Relaxed structures from a DFT study of Ga on N's site in GaN (P63mc)

They can include metastable forms and reference structures, such as a clean host or a free molecule. Learned potentials proposed many of the starting structures, and made any amorphous part.

A periodic cell (Ga79N77, charge +3, net moment 1 μB), relaxed in HSE06:
156
Lattice="11.1438 -2.7574 5.1846 -1.592 -8.2721 10.3692 6.3679 -5.5148 -10.3692" pbc="T T T"
N 7.955 -6.44 -8.405
Ga 6.362 -7.346 -7.783
N 6.349 -7.369 -5.827
N 9.545 -7.352 -5.818
N 12.72 -7.361 -5.769
N 4.774 -4.603 -5.825
Ga 6.416 -9.163 -5.175
Ga 9.556 -9.183 -5.182
Ga 4.775 -6.423 -5.181
Ga 7.954 -6.437 -5.188
Ga 11.13 -6.433 -5.163
N 6.359 -9.198 -3.239
N 9.544 -9.187 -3.23
N 12.733 -9.197 -3.217
N 15.914 -9.195 -3.227
N 4.775 -6.436 -3.233
N 7.955 -6.428 -3.233
N 11.137 -6.424 -3.216
N 3.183 -3.681 -3.237
N 6.362 -3.674 -3.239
Ga 7.964 -10.109 -2.585
Ga 11.137 -10.098 -2.601
Ga 14.327 -10.109 -2.6
Ga 15.917 -7.354 -2.592
Ga 6.366 -7.343 -2.596
Ga 9.547 -7.347 -2.596
Ga 12.736 -7.35 -2.599
Ga 4.771 -4.596 -2.599
Ga 7.949 -4.588 -2.62
Ga 4.782 -10.065 -2.517
N 7.956 -4.561 -0.654
N 6.386 -12.874 -0.585
N 4.779 -10.098 -0.599
N 7.963 -10.108 -0.636
N 11.154 -10.118 -0.645
N 14.328 -10.115 -0.642
N 3.187 -7.352 -0.636
N 6.37 -7.349 -0.646
N 9.555 -7.343 -0.642
N 12.738 -7.349 -0.646
N 4.771 -4.6 -0.645
N 11.142 -4.56 -0.647
N 3.145 -1.853 -0.647
Ga 4.776 -11.947 0.013
Ga 7.966 -11.936 0.022
Ga 11.101 -11.92 -0.001
Ga 3.182 -9.178 0.025
Ga 6.377 -9.183 0.015
Ga 9.551 -9.183 -0.005
Ga 12.737 -9.177 -0.005
Ga 4.773 -6.435 -0.004
Ga 7.953 -6.446 -0.012
Ga 11.156 -6.447 -0.008
Ga 14.333 -6.439 -0.004
Ga 3.175 -3.69 -0.002
Ga 6.336 -3.697 0.014
Ga 1.573 -0.931 0.023
Ga 14.328 -11.871 0.075
Ga 9.548 -3.857 0.083
N 11.159 -11.962 1.931
N 9.559 -9.186 1.948
N 12.743 -9.188 1.939
N 1.604 -6.433 1.949
N 4.778 -6.429 1.944
N 7.964 -6.412 1.934
N 11.149 -6.415 1.938
N 9.545 -14.714 1.953
N 4.772 -11.955 1.952
N 7.97 -11.95 1.966
N 14.328 -11.948 1.986
N 3.178 -9.189 1.962
N 6.372 -9.186 1.963
N 3.184 -3.675 1.952
N 6.361 -3.67 1.96
N 9.548 -3.656 1.964
Ga 6.361 -12.87 2.579
Ga 9.557 -12.876 2.589
Ga 4.766 -10.117 2.568
Ga 7.965 -10.107 2.578
Ga 11.158 -10.107 2.564
Ga 14.328 -10.084 2.61
Ga 3.196 -7.355 2.58
Ga 12.736 -7.35 2.584
Ga 6.371 -7.338 2.565
Ga 9.557 -7.335 2.561
Ga 1.602 -4.599 2.579
Ga 4.764 -4.602 2.592
Ga 7.936 -4.593 2.61
Ga 11.16 -4.595 2.611
Ga 3.168 -1.844 2.601
Ga 12.732 -12.827 2.664
Ga 6.3 -1.875 2.688
N 6.354 -12.881 4.531
N 9.567 -12.879 4.535
N 1.589 -10.117 4.546
N 4.754 -10.127 4.513
N 7.963 -10.112 4.549
N 11.172 -10.127 4.507
N 3.218 -7.365 4.536
N 12.733 -7.357 4.536
N 6.376 -7.33 4.517
N 9.561 -7.33 4.512
N 1.585 -4.605 4.543
N 4.77 -4.591 4.545
N 7.955 -4.586 4.549
N 11.132 -4.586 4.548
N 14.326 -15.62 4.555
N 12.738 -12.861 4.582
Ga 7.958 -11.987 5.109
Ga 6.326 -9.177 5.066
Ga 9.599 -9.175 5.065
Ga 12.733 -14.706 5.203
Ga 4.77 -11.953 5.169
Ga 11.141 -11.945 5.191
Ga 3.183 -9.203 5.174
Ga 12.742 -9.191 5.176
Ga 1.685 -6.435 5.187
Ga 4.788 -6.424 5.163
Ga 7.968 -6.428 5.152
Ga 11.155 -6.427 5.163
Ga 6.36 -3.687 5.207
Ga 9.544 -3.672 5.193
N 6.296 -9.176 7.021
N 9.625 -9.176 7.02
N 12.735 -14.706 7.146
N 7.957 -11.969 7.089
N 11.142 -11.943 7.144
N 3.169 -9.192 7.133
N 1.593 -6.435 7.14
N 4.762 -6.422 7.13
N 7.962 -6.44 7.124
N 11.16 -6.424 7.129
Ga 7.96 -10.103 7.332
Ga 4.755 -10.114 7.74
Ga 11.167 -10.11 7.746
Ga 6.342 -7.343 7.667
Ga 9.583 -7.344 7.668
Ga 9.555 -12.859 7.76
Ga 12.737 -12.871 7.777
Ga 1.587 -10.126 7.77
Ga 3.186 -7.361 7.769
Ga 0.063 -7.389 7.871
Ga 7.96 -8.905 9.394
N 4.702 -10.131 9.717
N 11.215 -10.13 9.722
N 6.443 -7.454 9.706
N 9.479 -7.456 9.708
N 3.191 -7.364 9.728
Ga 11.169 -11.968 10.385
Ga 3.087 -9.198 10.372
Ga 5.945 -9.127 10.652
Ga 9.973 -9.124 10.656
N 11.142 -11.94 12.33
N 6.316 -9.183 12.462
N 9.599 -9.18 12.465
Ga 7.957 -10.105 12.992

A periodic cell (Ga79N77, charge +2, net moment 2 μB), relaxed in HSE06:
156
Lattice="11.1438 -2.7574 5.1846 -1.592 -8.2721 10.3692 6.3679 -5.5148 -10.3692" pbc="T T T"
N 7.953 -6.433 -8.409
Ga 6.361 -7.345 -7.778
N 12.73 -7.354 -5.79
N 6.367 -7.338 -5.825
N 9.552 -7.341 -5.816
N 4.777 -4.595 -5.823
Ga 9.562 -9.175 -5.179
Ga 6.405 -9.147 -5.179
Ga 4.773 -6.428 -5.183
Ga 7.958 -6.427 -5.189
Ga 11.143 -6.432 -5.174
N 6.37 -9.183 -3.229
N 9.552 -9.181 -3.226
N 12.74 -9.194 -3.217
N 15.914 -9.187 -3.228
N 4.776 -6.425 -3.231
N 7.957 -6.43 -3.23
N 11.148 -6.433 -3.222
N 3.187 -3.67 -3.232
N 6.371 -3.665 -3.233
Ga 7.965 -10.098 -2.584
Ga 11.143 -10.098 -2.592
Ga 14.331 -10.112 -2.587
Ga 12.747 -7.353 -2.601
Ga 6.364 -7.342 -2.599
Ga 9.552 -7.346 -2.597
Ga 15.916 -7.348 -2.591
Ga 4.776 -4.588 -2.594
Ga 7.955 -4.592 -2.628
Ga 4.782 -10.063 -2.541
N 7.944 -4.589 -0.652
N 6.374 -12.862 -0.603
N 4.771 -10.094 -0.609
N 7.956 -10.095 -0.63
N 11.138 -10.081 -0.639
N 14.336 -10.128 -0.634
N 6.351 -7.354 -0.644
N 12.762 -7.364 -0.647
N 3.186 -7.343 -0.641
N 9.552 -7.334 -0.636
N 4.776 -4.586 -0.64
N 11.167 -4.607 -0.648
N 3.139 -1.84 -0.646
Ga 14.331 -11.952 0.024
Ga 4.766 -11.942 -0.002
Ga 7.956 -11.927 0.017
Ga 11.109 -11.894 -0.002
Ga 3.18 -9.171 0.018
Ga 6.364 -9.188 0.014
Ga 9.545 -9.177 0.003
Ga 12.752 -9.198 -0.004
Ga 7.926 -6.479 -0.007
Ga 11.187 -6.493 -0.004
Ga 4.766 -6.422 -0.003
Ga 14.34 -6.43 0.001
Ga 3.177 -3.674 0.001
Ga 6.341 -3.661 0.017
Ga 1.574 -0.916 0.02
Ga 9.559 -4.106 0.176
N 4.765 -11.945 1.944
N 11.146 -11.936 1.944
N 12.742 -9.181 1.945
N 4.777 -6.419 1.946
N 7.961 -6.41 1.938
N 11.153 -6.416 1.944
N 9.538 -14.703 1.954
N 7.96 -11.938 1.97
N 14.329 -11.946 1.968
N 3.176 -9.178 1.961
N 6.367 -9.18 1.967
N 9.552 -9.174 1.96
N 1.602 -6.424 1.951
N 3.183 -3.666 1.954
N 6.364 -3.663 1.963
N 9.55 -3.687 2.001
Ga 6.352 -12.865 2.57
Ga 9.56 -12.865 2.577
Ga 12.731 -12.82 2.641
Ga 4.762 -10.11 2.572
Ga 7.961 -10.097 2.588
Ga 11.154 -10.097 2.574
Ga 14.33 -10.095 2.594
Ga 3.194 -7.343 2.589
Ga 6.364 -7.333 2.576
Ga 9.555 -7.328 2.575
Ga 12.745 -7.349 2.593
Ga 1.598 -4.588 2.593
Ga 4.764 -4.589 2.597
Ga 7.919 -4.596 2.64
Ga 11.182 -4.598 2.639
Ga 3.171 -1.833 2.602
Ga 6.322 -1.846 2.65
N 14.322 -15.618 4.531
N 6.347 -12.874 4.518
N 9.578 -12.877 4.523
N 1.589 -10.108 4.548
N 4.756 -10.117 4.521
N 11.168 -10.111 4.522
N 3.232 -7.352 4.542
N 6.382 -7.322 4.522
N 9.561 -7.32 4.522
N 12.734 -7.347 4.544
N 4.778 -4.583 4.549
N 12.737 -12.851 4.573
N 7.963 -10.103 4.572
N 1.604 -4.585 4.551
N 7.954 -4.59 4.568
N 11.134 -4.587 4.565
Ga 7.961 -12.004 5.074
Ga 6.318 -9.157 5.088
Ga 9.605 -9.154 5.092
Ga 12.736 -14.697 5.189
Ga 4.772 -11.946 5.174
Ga 11.143 -11.937 5.189
Ga 3.182 -9.187 5.179
Ga 12.746 -9.182 5.182
Ga 1.692 -6.415 5.195
Ga 4.799 -6.416 5.186
Ga 7.97 -6.43 5.19
Ga 11.152 -6.425 5.192
Ga 6.363 -3.675 5.208
Ga 9.543 -3.663 5.193
N 7.961 -12.018 7.033
N 12.737 -14.698 7.139
N 11.138 -11.936 7.146
N 3.176 -9.18 7.134
N 6.318 -9.161 7.052
N 9.602 -9.165 7.057
N 1.604 -6.422 7.147
N 4.78 -6.423 7.142
N 7.966 -6.443 7.147
N 11.147 -6.429 7.144
Ga 7.959 -10.13 7.235
Ga 9.556 -12.868 7.748
Ga 12.735 -12.863 7.778
Ga 1.594 -10.11 7.774
Ga 4.761 -10.102 7.761
Ga 11.164 -10.1 7.766
Ga 0.047 -7.36 7.838
Ga 3.193 -7.346 7.781
Ga 6.365 -7.345 7.761
Ga 9.563 -7.35 7.764
Ga 7.96 -10.011 9.59
N 4.671 -10.103 9.724
N 11.255 -10.107 9.73
N 3.174 -7.34 9.738
N 6.347 -7.328 9.73
N 9.572 -7.348 9.735
Ga 11.169 -11.939 10.386
Ga 3.088 -9.177 10.375
Ga 9.906 -9.055 10.546
Ga 6.022 -9.042 10.534
N 11.143 -11.934 12.332
N 6.317 -9.16 12.409
N 9.6 -9.162 12.416
Ga 7.957 -10.081 12.953

A periodic cell (Ga79N77, charge +1, net moment 3 μB), relaxed in HSE06:
156
Lattice="11.1438 -2.7574 5.1846 -1.592 -8.2721 10.3692 6.3679 -5.5148 -10.3692" pbc="T T T"
N 7.958 -6.433 -8.41
Ga 6.353 -7.355 -7.801
N 6.354 -7.354 -5.853
N 4.755 -4.607 -5.852
N 9.572 -7.365 -5.847
N 12.733 -7.344 -5.803
Ga 7.962 -6.478 -5.275
Ga 6.375 -9.178 -5.19
Ga 9.553 -9.194 -5.179
Ga 4.774 -6.435 -5.195
Ga 11.14 -6.429 -5.182
N 7.96 -6.492 -3.324
N 6.315 -3.648 -3.324
N 6.368 -9.193 -3.236
N 9.554 -9.198 -3.229
N 12.735 -9.19 -3.236
N 15.908 -9.197 -3.248
N 4.781 -6.429 -3.234
N 11.134 -6.428 -3.225
N 3.176 -3.673 -3.238
Ga 7.96 -4.594 -3.046
Ga 4.776 -10.105 -2.597
Ga 7.959 -10.11 -2.596
Ga 11.15 -10.116 -2.6
Ga 14.322 -10.113 -2.596
Ga 6.367 -7.356 -2.608
Ga 9.55 -7.361 -2.603
Ga 12.73 -7.354 -2.593
Ga 15.903 -7.363 -2.615
Ga 4.767 -4.592 -2.609
Ga 7.963 -4.593 -0.707
N 6.36 -12.867 -0.635
N 4.751 -10.136 -0.645
N 7.956 -10.113 -0.639
N 11.172 -10.137 -0.649
N 14.329 -10.109 -0.642
N 3.183 -7.35 -0.642
N 6.325 -7.421 -0.647
N 9.589 -7.426 -0.643
N 12.73 -7.353 -0.639
N 4.689 -4.592 -0.647
N 11.234 -4.591 -0.642
N 3.171 -1.833 -0.637
Ga 4.765 -11.962 0.007
Ga 11.159 -11.963 -0.008
Ga 7.947 -11.944 -0.001
Ga 14.328 -11.944 -0.003
Ga 6.333 -9.252 -0.006
Ga 9.587 -9.26 -0.003
Ga 12.742 -9.192 -0.004
Ga 4.769 -6.434 0.007
Ga 11.145 -6.435 0.007
Ga 14.323 -6.436 -0.009
Ga 3.105 -3.672 -0.001
Ga 1.582 -0.912 0.007
Ga 7.957 -6.774 0.124
Ga 6.072 -3.51 0.126
N 9.549 -14.701 1.944
N 11.15 -11.952 1.943
N 3.182 -9.186 1.943
N 6.363 -9.195 1.943
N 9.563 -9.199 1.947
N 12.738 -9.193 1.949
N 3.172 -3.681 1.949
N 4.77 -11.952 1.959
N 7.958 -11.945 1.955
N 14.33 -11.946 1.951
N 7.956 -6.486 2.021
N 1.592 -6.431 1.951
N 4.776 -6.433 1.959
N 11.138 -6.432 1.957
N 6.321 -3.652 2.022
N 9.594 -3.653 2.024
Ga 6.366 -12.866 2.582
Ga 9.56 -12.864 2.574
Ga 12.74 -12.862 2.589
Ga 4.769 -10.106 2.574
Ga 7.961 -10.1 2.574
Ga 11.153 -10.119 2.591
Ga 14.33 -10.108 2.589
Ga 3.177 -7.354 2.59
Ga 6.337 -7.374 2.63
Ga 9.577 -7.375 2.627
Ga 12.733 -7.358 2.583
Ga 1.582 -4.597 2.596
Ga 4.741 -4.61 2.631
Ga 7.957 -4.598 2.561
Ga 11.177 -4.609 2.63
Ga 3.189 -1.843 2.576
Ga 6.363 -1.804 2.63
N 9.573 -12.875 4.521
N 12.736 -12.867 4.54
N 1.631 -10.114 4.539
N 4.784 -10.09 4.52
N 7.967 -10.086 4.521
N 11.144 -10.114 4.543
N 12.698 -7.361 4.535
N 3.186 -7.348 4.544
N 1.594 -4.588 4.547
N 7.952 -4.6 4.521
N 14.316 -15.624 4.566
N 6.371 -12.864 4.554
N 6.357 -7.36 4.567
N 9.547 -7.357 4.563
N 4.77 -4.604 4.567
N 11.144 -4.601 4.567
Ga 4.732 -11.926 5.094
Ga 8.004 -11.922 5.097
Ga 12.729 -14.696 5.195
Ga 11.152 -11.948 5.181
Ga 14.321 -11.946 5.177
Ga 3.202 -9.182 5.182
Ga 6.374 -9.198 5.188
Ga 9.559 -9.192 5.189
Ga 12.732 -9.196 5.182
Ga 1.604 -6.423 5.185
Ga 4.772 -6.439 5.2
Ga 7.952 -6.433 5.18
Ga 11.128 -6.439 5.195
Ga 6.368 -3.677 5.18
Ga 9.537 -3.684 5.172
N 8.013 -11.919 7.047
N 12.725 -14.701 7.14
N 11.152 -11.945 7.134
N 3.184 -9.185 7.136
N 6.372 -9.205 7.144
N 9.558 -9.188 7.139
N 1.591 -6.431 7.137
N 4.778 -6.442 7.146
N 7.955 -6.435 7.134
N 11.141 -6.437 7.138
Ga 9.562 -12.862 7.766
Ga 12.742 -12.865 7.771
Ga 1.599 -10.11 7.776
Ga 4.772 -10.108 7.766
Ga 7.971 -10.109 7.769
Ga 11.149 -10.108 7.774
Ga 6.371 -7.36 7.777
Ga 0.003 -7.349 7.78
Ga 3.181 -7.347 7.774
Ga 9.548 -7.348 7.771
N 11.16 -10.102 9.732
N 4.734 -10.043 9.726
N 8.011 -10.044 9.729
N 6.378 -7.366 9.73
N 3.172 -7.322 9.726
N 9.563 -7.322 9.723
Ga 11.224 -11.937 10.373
Ga 6.373 -9.195 10.379
Ga 3.141 -9.134 10.366
Ga 9.6 -9.13 10.372
Ga 8.259 -11.781 10.498
N 11.153 -11.945 12.326
N 6.368 -9.194 12.33
N 9.557 -9.186 12.324
Ga 7.964 -10.077 12.999

A periodic cell (Ga79N77, net moment 2 μB), relaxed in HSE06:
156
Lattice="11.1438 -2.7574 5.1846 -1.592 -8.2721 10.3692 6.3679 -5.5148 -10.3692" pbc="T T T"
N 7.96 -6.437 -8.417
Ga 6.353 -7.356 -7.805
N 6.35 -7.356 -5.864
N 9.576 -7.366 -5.857
N 4.75 -4.611 -5.866
N 12.733 -7.339 -5.79
Ga 7.962 -6.468 -5.283
Ga 6.374 -9.174 -5.187
Ga 9.55 -9.186 -5.171
Ga 4.777 -6.433 -5.195
Ga 11.134 -6.425 -5.177
N 7.96 -6.505 -3.371
N 6.296 -3.638 -3.378
N 15.906 -9.2 -3.252
N 6.368 -9.188 -3.234
N 9.555 -9.193 -3.222
N 12.735 -9.188 -3.231
N 4.785 -6.428 -3.235
N 11.129 -6.425 -3.221
N 3.177 -3.677 -3.236
Ga 7.956 -4.587 -2.945
Ga 4.78 -10.1 -2.596
Ga 7.96 -10.105 -2.596
Ga 11.149 -10.113 -2.596
Ga 14.322 -10.114 -2.594
Ga 15.9 -7.365 -2.621
Ga 6.389 -7.339 -2.609
Ga 9.529 -7.342 -2.6
Ga 12.722 -7.349 -2.589
Ga 4.79 -4.582 -2.612
Ga 7.965 -4.595 -0.729
N 6.361 -12.868 -0.637
N 4.756 -10.13 -0.645
N 7.958 -10.114 -0.64
N 11.169 -10.135 -0.644
N 14.328 -10.111 -0.639
N 6.341 -7.409 -0.642
N 9.577 -7.416 -0.635
N 12.727 -7.352 -0.634
N 3.189 -7.347 -0.639
N 4.706 -4.587 -0.643
N 11.221 -4.586 -0.635
N 3.174 -1.835 -0.639
Ga 4.768 -11.956 0.005
Ga 11.16 -11.964 -0.009
Ga 7.951 -11.944 -0.006
Ga 14.328 -11.947 -0.001
Ga 6.342 -9.235 -0.01
Ga 9.583 -9.245 -0.004
Ga 12.741 -9.191 -0.002
Ga 4.784 -6.428 0.006
Ga 11.134 -6.429 0.007
Ga 14.326 -6.439 -0.007
Ga 3.122 -3.677 -0.002
Ga 1.588 -0.916 0.005
Ga 7.96 -6.707 0.167
Ga 6.122 -3.54 0.159
N 9.551 -14.701 1.94
N 11.153 -11.952 1.942
N 7.961 -11.943 1.945
N 3.18 -9.186 1.942
N 6.362 -9.195 1.939
N 9.568 -9.202 1.949
N 4.767 -11.951 1.952
N 14.331 -11.944 1.953
N 12.741 -9.195 1.953
N 1.592 -6.433 1.955
N 4.777 -6.434 1.965
N 11.138 -6.434 1.964
N 3.17 -3.685 1.95
N 7.957 -6.507 2.075
N 6.308 -3.646 2.067
N 9.609 -3.646 2.075
Ga 6.368 -12.866 2.569
Ga 9.56 -12.865 2.568
Ga 12.741 -12.864 2.59
Ga 4.77 -10.105 2.569
Ga 7.961 -10.098 2.569
Ga 11.155 -10.121 2.593
Ga 14.339 -10.103 2.591
Ga 3.179 -7.354 2.592
Ga 6.335 -7.38 2.646
Ga 9.581 -7.382 2.643
Ga 12.737 -7.358 2.585
Ga 1.582 -4.597 2.6
Ga 4.738 -4.611 2.645
Ga 7.957 -4.601 2.551
Ga 11.183 -4.611 2.642
Ga 3.192 -1.844 2.573
Ga 6.361 -1.802 2.642
N 6.37 -12.863 4.517
N 9.576 -12.878 4.508
N 12.737 -12.864 4.542
N 1.628 -10.114 4.543
N 4.784 -10.086 4.507
N 7.966 -10.083 4.51
N 11.145 -10.115 4.546
N 12.706 -7.363 4.539
N 3.185 -7.35 4.547
N 7.951 -4.602 4.528
N 14.316 -15.617 4.578
N 6.352 -7.364 4.584
N 9.554 -7.362 4.58
N 1.594 -4.588 4.551
N 4.765 -4.606 4.583
N 11.15 -4.606 4.579
Ga 4.738 -11.932 5.08
Ga 7.996 -11.927 5.087
Ga 12.728 -14.692 5.202
Ga 11.146 -11.951 5.184
Ga 14.323 -11.943 5.177
Ga 3.204 -9.188 5.185
Ga 6.373 -9.206 5.193
Ga 9.555 -9.2 5.197
Ga 12.735 -9.197 5.184
Ga 1.603 -6.424 5.188
Ga 4.769 -6.441 5.211
Ga 7.952 -6.434 5.182
Ga 11.135 -6.444 5.204
Ga 6.369 -3.677 5.182
Ga 9.537 -3.685 5.167
N 8.029 -11.911 6.998
N 12.722 -14.699 7.145
N 11.15 -11.948 7.138
N 3.189 -9.185 7.138
N 6.373 -9.211 7.148
N 9.555 -9.191 7.147
N 1.593 -6.43 7.14
N 7.954 -6.437 7.14
N 11.141 -6.441 7.145
N 4.779 -6.442 7.156
Ga 9.538 -12.852 7.767
Ga 12.738 -12.865 7.776
Ga 1.605 -10.113 7.773
Ga 4.776 -10.135 7.763
Ga 7.968 -10.137 7.772
Ga 11.146 -10.112 7.778
Ga 3.183 -7.351 7.777
Ga 6.372 -7.369 7.78
Ga 9.546 -7.353 7.776
Ga 0.004 -7.35 7.779
N 4.738 -10.061 9.729
N 8.01 -10.062 9.738
N 11.161 -10.102 9.736
N 6.379 -7.372 9.734
N 3.175 -7.329 9.727
N 9.563 -7.327 9.729
Ga 11.21 -11.941 10.374
Ga 6.374 -9.21 10.377
Ga 3.153 -9.148 10.361
Ga 9.591 -9.144 10.374
Ga 8.207 -11.816 10.537
N 11.157 -11.947 12.329
N 6.369 -9.196 12.335
N 9.559 -9.182 12.328
Ga 7.967 -10.073 13.011

A periodic cell (Ga79N77, charge -1, net moment 1 μB), relaxed in HSE06:
156
Lattice="11.1438 -2.7574 5.1846 -1.592 -8.2721 10.3692 6.3679 -5.5148 -10.3692" pbc="T T T"
N 7.953 -6.436 -8.417
Ga 6.347 -7.358 -7.807
N 6.348 -7.357 -5.869
N 9.576 -7.367 -5.858
N 4.753 -4.612 -5.868
N 12.73 -7.334 -5.788
Ga 7.961 -6.471 -5.282
Ga 6.373 -9.173 -5.185
Ga 9.551 -9.189 -5.173
Ga 4.781 -6.431 -5.191
Ga 11.132 -6.425 -5.173
N 7.964 -6.523 -3.38
N 6.291 -3.631 -3.381
N 15.902 -9.2 -3.258
N 6.367 -9.189 -3.233
N 9.557 -9.204 -3.228
N 12.734 -9.19 -3.235
N 4.79 -6.424 -3.232
N 11.13 -6.428 -3.22
N 3.176 -3.676 -3.235
Ga 7.933 -4.613 -2.897
Ga 4.782 -10.099 -2.593
Ga 7.96 -10.106 -2.595
Ga 11.15 -10.118 -2.595
Ga 14.32 -10.115 -2.596
Ga 9.532 -7.352 -2.591
Ga 12.721 -7.352 -2.588
Ga 15.898 -7.367 -2.622
Ga 6.395 -7.337 -2.594
Ga 4.795 -4.576 -2.594
Ga 7.939 -4.602 -0.692
N 6.352 -12.868 -0.636
N 11.187 -10.16 -0.644
N 4.756 -10.129 -0.641
N 7.954 -10.116 -0.64
N 14.334 -10.112 -0.64
N 9.637 -7.494 -0.644
N 6.355 -7.414 -0.638
N 12.74 -7.356 -0.634
N 3.199 -7.34 -0.635
N 4.697 -4.567 -0.637
N 11.234 -4.59 -0.628
N 3.16 -1.827 -0.637
Ga 4.761 -11.954 0.005
Ga 11.164 -11.979 -0.008
Ga 7.938 -11.937 -0.004
Ga 14.33 -11.947 0
Ga 9.596 -9.28 0.001
Ga 3.183 -9.179 -0.008
Ga 6.346 -9.223 -0.007
Ga 12.744 -9.195 -0.002
Ga 4.811 -6.407 0.001
Ga 11.134 -6.438 0.001
Ga 14.33 -6.439 -0.004
Ga 3.128 -3.673 -0.002
Ga 1.577 -0.916 0.005
Ga 8.044 -6.673 0.106
Ga 6.193 -3.492 0.106
N 9.539 -14.69 1.947
N 11.152 -11.957 1.947
N 7.954 -11.944 1.948
N 3.178 -9.185 1.943
N 6.36 -9.201 1.942
N 4.763 -11.951 1.952
N 14.331 -11.942 1.956
N 9.57 -9.216 1.956
N 12.743 -9.197 1.955
N 1.59 -6.434 1.956
N 4.779 -6.43 1.963
N 11.139 -6.439 1.964
N 3.16 -3.682 1.952
N 7.963 -6.518 2.061
N 6.294 -3.631 2.064
N 9.613 -3.645 2.086
Ga 7.945 -4.603 2.513
Ga 6.363 -12.867 2.572
Ga 9.554 -12.861 2.576
Ga 12.742 -12.866 2.591
Ga 4.769 -10.104 2.569
Ga 7.959 -10.1 2.576
Ga 11.158 -10.125 2.598
Ga 14.346 -10.099 2.596
Ga 6.347 -7.376 2.629
Ga 9.574 -7.385 2.636
Ga 12.737 -7.357 2.587
Ga 3.185 -7.349 2.588
Ga 1.579 -4.597 2.6
Ga 4.742 -4.6 2.63
Ga 11.177 -4.614 2.639
Ga 3.188 -1.844 2.573
Ga 6.352 -1.803 2.638
N 6.367 -12.866 4.517
N 9.57 -12.874 4.517
N 12.737 -12.86 4.545
N 1.632 -10.114 4.544
N 4.784 -10.086 4.506
N 7.964 -10.09 4.518
N 12.701 -7.361 4.541
N 3.184 -7.349 4.545
N 7.944 -4.604 4.516
N 14.311 -15.616 4.578
N 11.148 -10.116 4.551
N 6.351 -7.366 4.576
N 9.552 -7.368 4.579
N 1.592 -4.588 4.55
N 4.762 -4.608 4.577
N 11.143 -4.61 4.579
Ga 4.738 -11.931 5.087
Ga 7.985 -11.933 5.108
Ga 12.725 -14.69 5.202
Ga 11.144 -11.951 5.19
Ga 3.205 -9.186 5.185
Ga 6.372 -9.204 5.194
Ga 9.554 -9.203 5.2
Ga 12.742 -9.193 5.185
Ga 1.602 -6.424 5.187
Ga 4.771 -6.441 5.205
Ga 7.949 -6.434 5.172
Ga 11.13 -6.448 5.202
Ga 6.367 -3.678 5.171
Ga 9.527 -3.688 5.156
N 8.012 -11.924 7.019
N 12.721 -14.699 7.145
N 11.145 -11.951 7.142
N 3.183 -9.181 7.133
N 6.373 -9.212 7.147
N 1.589 -6.431 7.139
N 7.953 -6.439 7.136
N 11.135 -6.444 7.144
N 9.551 -9.197 7.15
N 4.779 -6.447 7.152
Ga 9.528 -12.857 7.782
Ga 12.736 -12.864 7.778
Ga 1.603 -10.112 7.776
Ga 4.771 -10.13 7.775
Ga 7.959 -10.147 7.785
Ga 11.143 -10.114 7.78
Ga 0 -7.351 7.779
Ga 3.18 -7.35 7.779
Ga 6.372 -7.373 7.782
Ga 9.542 -7.358 7.777
N 8.013 -10.062 9.744
N 11.162 -10.103 9.738
N 4.697 -9.971 9.722
N 6.388 -7.371 9.735
N 3.159 -7.304 9.728
N 9.565 -7.328 9.73
Ga 11.208 -11.944 10.376
Ga 6.367 -9.218 10.372
Ga 3.129 -9.123 10.367
Ga 9.585 -9.149 10.375
Ga 8.171 -11.847 10.533
N 11.156 -11.947 12.332
N 6.366 -9.194 12.336
N 9.557 -9.18 12.331
Ga 7.963 -10.077 13.007
